Relaxed structures from a DFT study of Al(N(CH3)2)(C2H5) adsorbed on Al-terminated Al3Ti(110)

They can include metastable forms and reference structures, such as a clean host or a free molecule. Learned potentials proposed many of the starting structures, and made any amorphous part.

A slab (Al67C4H11NTi18), relaxed in rev-vdW-DF2 with the first 48 atoms held:
101
Lattice="10.842 0 0 -2.7105 12.9145 0 0 0 25" pbc="T T F"
Al 1.355 2.152 6
Al 4.066 2.152 6
Al 6.776 2.152 6
Al 9.487 2.152 6
Al -1.355 6.457 6
Al 1.355 6.457 6
Al 4.066 6.457 6
Al 6.776 6.457 6
Al -1.355 10.762 6
Al 1.355 10.762 6
Al 4.066 10.762 6
Al 6.776 10.762 6
Al 0 0 7.355
Ti 2.711 0 7.355
Al 5.421 0 7.355
Ti 8.132 0 7.355
Ti 0 4.305 7.355
Al 2.71 4.305 7.355
Ti 5.421 4.305 7.355
Al 8.132 4.305 7.355
Al 0 8.61 7.355
Ti 2.711 8.61 7.355
Al 5.421 8.61 7.355
Ti 8.131 8.61 7.355
Al 1.355 2.152 8.71
Al 4.066 2.152 8.71
Al 6.776 2.152 8.71
Al 9.487 2.152 8.71
Al -1.355 6.457 8.71
Al 1.355 6.457 8.71
Al 4.066 6.457 8.71
Al 6.776 6.457 8.71
Al -1.355 10.762 8.71
Al 1.355 10.762 8.71
Al 4.066 10.762 8.71
Al 6.776 10.762 8.71
Ti 0 0 10.066
Al 2.711 0 10.066
Ti 5.421 0 10.066
Al 8.132 0 10.066
Al 0 4.305 10.066
Ti 2.71 4.305 10.066
Al 5.421 4.305 10.066
Ti 8.132 4.305 10.066
Ti 0 8.61 10.066
Al 2.711 8.61 10.066
Ti 5.421 8.61 10.066
Al 8.131 8.61 10.066
Al 1.353 2.149 11.402
Al 9.486 2.148 11.377
Al 4.061 2.159 11.384
Al 6.769 2.152 11.443
Al 1.35 6.462 11.409
Al 4.064 6.466 11.382
Al 6.773 6.453 11.422
Al 9.48 6.457 11.407
Al -1.352 10.757 11.408
Al 1.357 10.764 11.407
Al 4.068 10.764 11.412
Al 6.778 10.761 11.409
Ti 2.716 0.001 12.776
Ti 8.146 0.005 12.785
Ti -0.008 4.302 12.775
Ti 5.395 4.303 12.79
Ti 2.704 8.617 12.786
Ti 8.127 8.6 12.795
Al 2.675 4.321 12.912
Al 8.131 4.257 12.919
Al -2.696 12.889 12.947
Al 5.44 0.04 12.997
Al -0.007 8.611 12.968
Al 5.416 8.603 12.983
Al 4.013 2.145 13.988
Al 9.538 2.122 14
Al 4.016 6.481 14.006
Al 1.354 2.153 14.052
Al 6.776 6.427 14.07
Al 9.476 6.443 14.056
Al 1.332 6.455 14.064
Al -1.354 10.76 14.066
Al 1.36 10.768 14.056
Al 4.071 10.776 14.064
Al 6.771 10.764 14.064
Al 6.854 2.138 14.223
Al 5.342 4.154 15.503
N 6.638 2.757 16.115
H 8.3 4.083 16.143
H 5.115 1.327 16.534
H 2.326 4.347 16.51
C 7.839 3.306 16.773
C 6.029 1.738 16.995
H 8.592 2.516 16.952
C 4.382 4.809 17.128
H 4.267 5.907 17.065
H 6.73 0.9 17.162
C 3.003 4.166 17.362
H 3.074 3.073 17.484
H 7.576 3.753 17.749
H 5.76 2.172 17.974
H 5.031 4.639 18.009
H 2.505 4.563 18.263

A slab (Al67C4H11NTi18), relaxed in rev-vdW-DF2 with the first 48 atoms held:
101
Lattice="10.842 0 0 -2.7105 12.9145 0 0 0 25" pbc="T T F"
Al 1.355 2.152 6
Al 4.066 2.152 6
Al 6.776 2.152 6
Al 9.487 2.152 6
Al -1.355 6.457 6
Al 1.355 6.457 6
Al 4.066 6.457 6
Al 6.776 6.457 6
Al -1.355 10.762 6
Al 1.355 10.762 6
Al 4.066 10.762 6
Al 6.776 10.762 6
Al 0 0 7.355
Ti 2.711 0 7.355
Al 5.421 0 7.355
Ti 8.132 0 7.355
Ti 0 4.305 7.355
Al 2.71 4.305 7.355
Ti 5.421 4.305 7.355
Al 8.132 4.305 7.355
Al 0 8.61 7.355
Ti 2.711 8.61 7.355
Al 5.421 8.61 7.355
Ti 8.131 8.61 7.355
Al 1.355 2.152 8.71
Al 4.066 2.152 8.71
Al 6.776 2.152 8.71
Al 9.487 2.152 8.71
Al -1.355 6.457 8.71
Al 1.355 6.457 8.71
Al 4.066 6.457 8.71
Al 6.776 6.457 8.71
Al -1.355 10.762 8.71
Al 1.355 10.762 8.71
Al 4.066 10.762 8.71
Al 6.776 10.762 8.71
Ti 0 0 10.066
Al 2.711 0 10.066
Ti 5.421 0 10.066
Al 8.132 0 10.066
Al 0 4.305 10.066
Ti 2.71 4.305 10.066
Al 5.421 4.305 10.066
Ti 8.132 4.305 10.066
Ti 0 8.61 10.066
Al 2.711 8.61 10.066
Ti 5.421 8.61 10.066
Al 8.131 8.61 10.066
Al 4.064 2.148 11.377
Al 6.774 2.149 11.402
Al 1.348 2.152 11.444
Al 9.482 2.159 11.384
Al -1.357 6.466 11.382
Al 1.351 6.452 11.423
Al 4.059 6.457 11.407
Al 6.771 6.461 11.409
Al -1.353 10.764 11.412
Al 1.357 10.761 11.409
Al 4.069 10.757 11.408
Al 6.778 10.764 11.407
Ti 2.725 0.005 12.786
Ti 8.136 0 12.776
Ti -0.027 4.303 12.791
Ti 5.412 4.302 12.776
Ti 2.705 8.6 12.795
Ti 8.124 8.617 12.785
Al 2.709 4.257 12.919
Al 8.095 4.321 12.912
Al 2.724 12.889 12.947
Al 0.018 0.039 12.997
Al -0.005 8.602 12.982
Al 5.413 8.611 12.968
Al 4.116 2.122 14
Al 9.434 2.144 13.988
Al 9.436 6.481 14.006
Al 6.774 2.152 14.052
Al 1.354 6.426 14.07
Al 4.054 6.443 14.056
Al 6.752 6.455 14.064
Al -1.351 10.776 14.064
Al 1.35 10.764 14.064
Al 4.067 10.76 14.066
Al 6.78 10.768 14.056
Al 1.432 2.138 14.224
Al -0.084 4.152 15.503
N 1.216 2.759 16.116
H 2.875 4.089 16.141
H 10.539 1.325 16.537
H 7.74 4.301 16.508
C 2.415 3.312 16.773
C 0.609 1.741 16.999
H 3.171 2.524 16.955
C 9.787 4.797 17.126
H -1.19 5.893 17.055
H 1.312 0.905 17.171
C 8.418 4.134 17.362
H 8.505 3.043 17.489
H 2.151 3.761 17.748
H 0.337 2.178 17.975
H -0.403 4.645 18.009
H 7.913 4.528 18.26

A slab (Al67C4H11NTi18), relaxed in rev-vdW-DF2 with the first 48 atoms held:
101
Lattice="10.842 0 0 -2.7105 12.9145 0 0 0 25" pbc="T T F"
Al 1.355 2.152 6
Al 4.066 2.152 6
Al 6.776 2.152 6
Al 9.487 2.152 6
Al -1.355 6.457 6
Al 1.355 6.457 6
Al 4.066 6.457 6
Al 6.776 6.457 6
Al -1.355 10.762 6
Al 1.355 10.762 6
Al 4.066 10.762 6
Al 6.776 10.762 6
Al 0 0 7.355
Ti 2.711 0 7.355
Al 5.421 0 7.355
Ti 8.132 0 7.355
Ti 0 4.305 7.355
Al 2.71 4.305 7.355
Ti 5.421 4.305 7.355
Al 8.132 4.305 7.355
Al 0 8.61 7.355
Ti 2.711 8.61 7.355
Al 5.421 8.61 7.355
Ti 8.131 8.61 7.355
Al 1.355 2.152 8.71
Al 4.066 2.152 8.71
Al 6.776 2.152 8.71
Al 9.487 2.152 8.71
Al -1.355 6.457 8.71
Al 1.355 6.457 8.71
Al 4.066 6.457 8.71
Al 6.776 6.457 8.71
Al -1.355 10.762 8.71
Al 1.355 10.762 8.71
Al 4.066 10.762 8.71
Al 6.776 10.762 8.71
Ti 0 0 10.066
Al 2.711 0 10.066
Ti 5.421 0 10.066
Al 8.132 0 10.066
Al 0 4.305 10.066
Ti 2.71 4.305 10.066
Al 5.421 4.305 10.066
Ti 8.132 4.305 10.066
Ti 0 8.61 10.066
Al 2.711 8.61 10.066
Ti 5.421 8.61 10.066
Al 8.131 8.61 10.066
Al 4.069 2.148 11.408
Al 1.357 2.151 11.41
Al 6.779 2.155 11.407
Al 9.489 2.155 11.412
Al 1.354 6.453 11.377
Al 4.063 6.455 11.404
Al 6.772 6.464 11.386
Al 9.48 6.457 11.443
Al -1.359 10.758 11.42
Al 1.349 10.762 11.407
Al 4.061 10.766 11.409
Al 6.775 10.77 11.38
Ti 8.125 0.006 12.785
Ti 0.015 4.31 12.786
Ti 5.426 4.304 12.776
Ti 2.703 8.607 12.777
Ti 8.106 8.608 12.79
Ti -0.005 12.905 12.794
Al 2.725 4.28 12.949
Al -0.001 8.563 12.92
Al 5.386 8.625 12.91
Al 5.414 0.001 12.967
Al 8.15 4.345 12.997
Al 8.127 12.907 12.981
Al 1.406 6.427 14.001
Al 6.718 6.443 13.993
Al 6.726 10.783 14.001
Al 4.067 2.149 14.065
Al 1.35 2.153 14.065
Al 6.781 2.157 14.056
Al 9.492 2.166 14.065
Al 4.062 6.46 14.058
Al -1.357 10.729 14.066
Al 1.344 10.75 14.056
Al 4.043 10.759 14.064
Al -1.277 6.447 14.22
Al 8.02 8.429 15.505
N 9.344 7.058 16.116
H 0.127 8.429 16.151
H 7.854 5.594 16.54
C -0.306 7.63 16.772
H 0.471 6.858 16.933
H 6.025 9.303 16.863
H 7.652 11.27 16.914
C 8.774 6.007 16.986
H 9.492 5.176 17.113
C 7.09 9.151 17.116
C 7.683 10.461 17.665
H -0.573 8.053 17.758
H 7.098 8.379 17.906
H 8.526 6.411 17.982
H -2.102 10.346 17.958
H 7.138 10.828 18.55

A slab (Al67C4H11NTi18), relaxed in rev-vdW-DF2 with the first 48 atoms held:
101
Lattice="10.842 0 0 -2.7105 12.9145 0 0 0 25" pbc="T T F"
Al 1.355 2.152 6
Al 4.066 2.152 6
Al 6.776 2.152 6
Al 9.487 2.152 6
Al -1.355 6.457 6
Al 1.355 6.457 6
Al 4.066 6.457 6
Al 6.776 6.457 6
Al -1.355 10.762 6
Al 1.355 10.762 6
Al 4.066 10.762 6
Al 6.776 10.762 6
Al 0 0 7.355
Ti 2.711 0 7.355
Al 5.421 0 7.355
Ti 8.132 0 7.355
Ti 0 4.305 7.355
Al 2.71 4.305 7.355
Ti 5.421 4.305 7.355
Al 8.132 4.305 7.355
Al 0 8.61 7.355
Ti 2.711 8.61 7.355
Al 5.421 8.61 7.355
Ti 8.131 8.61 7.355
Al 1.355 2.152 8.71
Al 4.066 2.152 8.71
Al 6.776 2.152 8.71
Al 9.487 2.152 8.71
Al -1.355 6.457 8.71
Al 1.355 6.457 8.71
Al 4.066 6.457 8.71
Al 6.776 6.457 8.71
Al -1.355 10.762 8.71
Al 1.355 10.762 8.71
Al 4.066 10.762 8.71
Al 6.776 10.762 8.71
Ti 0 0 10.066
Al 2.711 0 10.066
Ti 5.421 0 10.066
Al 8.132 0 10.066
Al 0 4.305 10.066
Ti 2.71 4.305 10.066
Al 5.421 4.305 10.066
Ti 8.132 4.305 10.066
Ti 0 8.61 10.066
Al 2.711 8.61 10.066
Ti 5.421 8.61 10.066
Al 8.131 8.61 10.066
Al 6.772 2.148 11.41
Al 9.485 2.144 11.383
Al 1.352 2.157 11.416
Al 4.059 2.152 11.405
Al 1.348 6.458 11.444
Al 4.064 6.461 11.377
Al 6.774 6.46 11.403
Al 9.483 6.451 11.384
Al -1.351 10.761 11.408
Al 1.357 10.759 11.411
Al 4.066 10.762 11.411
Al 6.781 10.767 11.406
Ti 2.704 0.006 12.794
Ti -0.026 4.306 12.791
Ti 5.413 4.307 12.776
Ti 2.726 8.604 12.786
Ti 8.138 8.611 12.777
Ti 5.415 12.912 12.785
Al 8.097 4.287 12.909
Al 2.71 4.354 12.919
Al 5.437 8.634 12.948
Al -0.004 0.013 12.976
Al 0.018 8.57 12.997
Al 2.702 12.909 12.97
Al 9.435 2.131 14.003
Al 4.117 6.489 14.002
Al 9.431 6.469 13.991
Al 1.354 2.187 14.063
Al 4.055 2.163 14.055
Al 6.752 2.155 14.066
Al 6.774 6.452 14.055
Al 1.357 10.749 14.065
Al -1.352 10.763 14.058
Al 4.063 10.757 14.065
Al 6.781 10.765 14.062
Al 1.435 6.471 14.223
Al -0.109 4.483 15.506
H 2.839 4.484 16.148
N 1.214 5.855 16.117
H -0.276 7.318 16.542
C 2.406 5.282 16.772
H 10.374 1.639 16.907
H 8.743 3.604 16.868
H 3.183 6.053 16.934
C 0.644 6.904 16.988
C 9.809 3.756 17.117
H 1.361 7.735 17.117
C -0.436 2.445 17.66
H 2.138 4.856 17.756
H 9.819 4.527 17.91
H 0.621 2.562 17.951
H 0.395 6.498 17.983
H 9.863 2.074 18.546

A slab (Al67C4H11NTi18), relaxed in rev-vdW-DF2 with the first 48 atoms held:
101
Lattice="10.842 0 0 -2.7105 12.9145 0 0 0 25" pbc="T T F"
Al 1.355 2.152 6
Al 4.066 2.152 6
Al 6.776 2.152 6
Al 9.487 2.152 6
Al -1.355 6.457 6
Al 1.355 6.457 6
Al 4.066 6.457 6
Al 6.776 6.457 6
Al -1.355 10.762 6
Al 1.355 10.762 6
Al 4.066 10.762 6
Al 6.776 10.762 6
Al 0 0 7.355
Ti 2.711 0 7.355
Al 5.421 0 7.355
Ti 8.132 0 7.355
Ti 0 4.305 7.355
Al 2.71 4.305 7.355
Ti 5.421 4.305 7.355
Al 8.132 4.305 7.355
Al 0 8.61 7.355
Ti 2.711 8.61 7.355
Al 5.421 8.61 7.355
Ti 8.131 8.61 7.355
Al 1.355 2.152 8.71
Al 4.066 2.152 8.71
Al 6.776 2.152 8.71
Al 9.487 2.152 8.71
Al -1.355 6.457 8.71
Al 1.355 6.457 8.71
Al 4.066 6.457 8.71
Al 6.776 6.457 8.71
Al -1.355 10.762 8.71
Al 1.355 10.762 8.71
Al 4.066 10.762 8.71
Al 6.776 10.762 8.71
Ti 0 0 10.066
Al 2.711 0 10.066
Ti 5.421 0 10.066
Al 8.132 0 10.066
Al 0 4.305 10.066
Ti 2.71 4.305 10.066
Al 5.421 4.305 10.066
Ti 8.132 4.305 10.066
Ti 0 8.61 10.066
Al 2.711 8.61 10.066
Ti 5.421 8.61 10.066
Al 8.131 8.61 10.066
Al 9.483 2.147 11.427
Al 1.348 2.152 11.408
Al 4.061 2.155 11.399
Al 6.775 2.159 11.377
Al -1.353 6.456 11.409
Al 1.359 6.453 11.408
Al 4.068 6.46 11.408
Al 6.779 6.459 11.412
Al -1.356 10.76 11.372
Al 1.354 10.759 11.406
Al 4.062 10.77 11.39
Al 6.77 10.763 11.439
Ti -0.005 4.296 12.795
Ti 5.414 4.309 12.781
Ti 2.717 8.609 12.777
Ti 8.149 8.613 12.781
Ti -0.007 12.913 12.776
Ti 5.395 12.911 12.81
Al 5.386 0.015 12.916
Al 0.018 8.582 12.947
Al 8.131 12.868 12.923
Al 2.702 4.31 12.964
Al 8.127 4.298 12.981
Al 5.44 8.647 12.992
Al 4.039 2.157 14.045
Al 6.729 2.176 13.998
Al -1.296 10.729 13.991
Al 4.014 10.752 14
Al 1.343 2.141 14.057
Al 9.486 2.123 14.079
Al 1.358 6.455 14.066
Al 4.073 6.461 14.057
Al 6.781 6.469 14.064
Al 9.482 6.459 14.064
Al 1.356 10.764 14.059
Al 6.864 10.733 14.207
Al 5.371 12.717 15.539
N 6.684 11.309 16.108
H -2.519 12.663 16.142
H 5.18 9.859 16.531
H 5.333 1.206 16.753
C 7.894 11.853 16.753
H 6.616 2.425 16.859
H -2.176 11.07 16.878
C 6.118 10.245 16.965
H 6.824 9.399 17.052
C 7.289 0.375 17.277
C 6.24 1.49 17.311
H 4.16 12.377 17.742
H 7.652 12.254 17.753
H 8.149 0.654 17.918
H 5.901 10.628 17.977
H 5.924 1.742 18.337
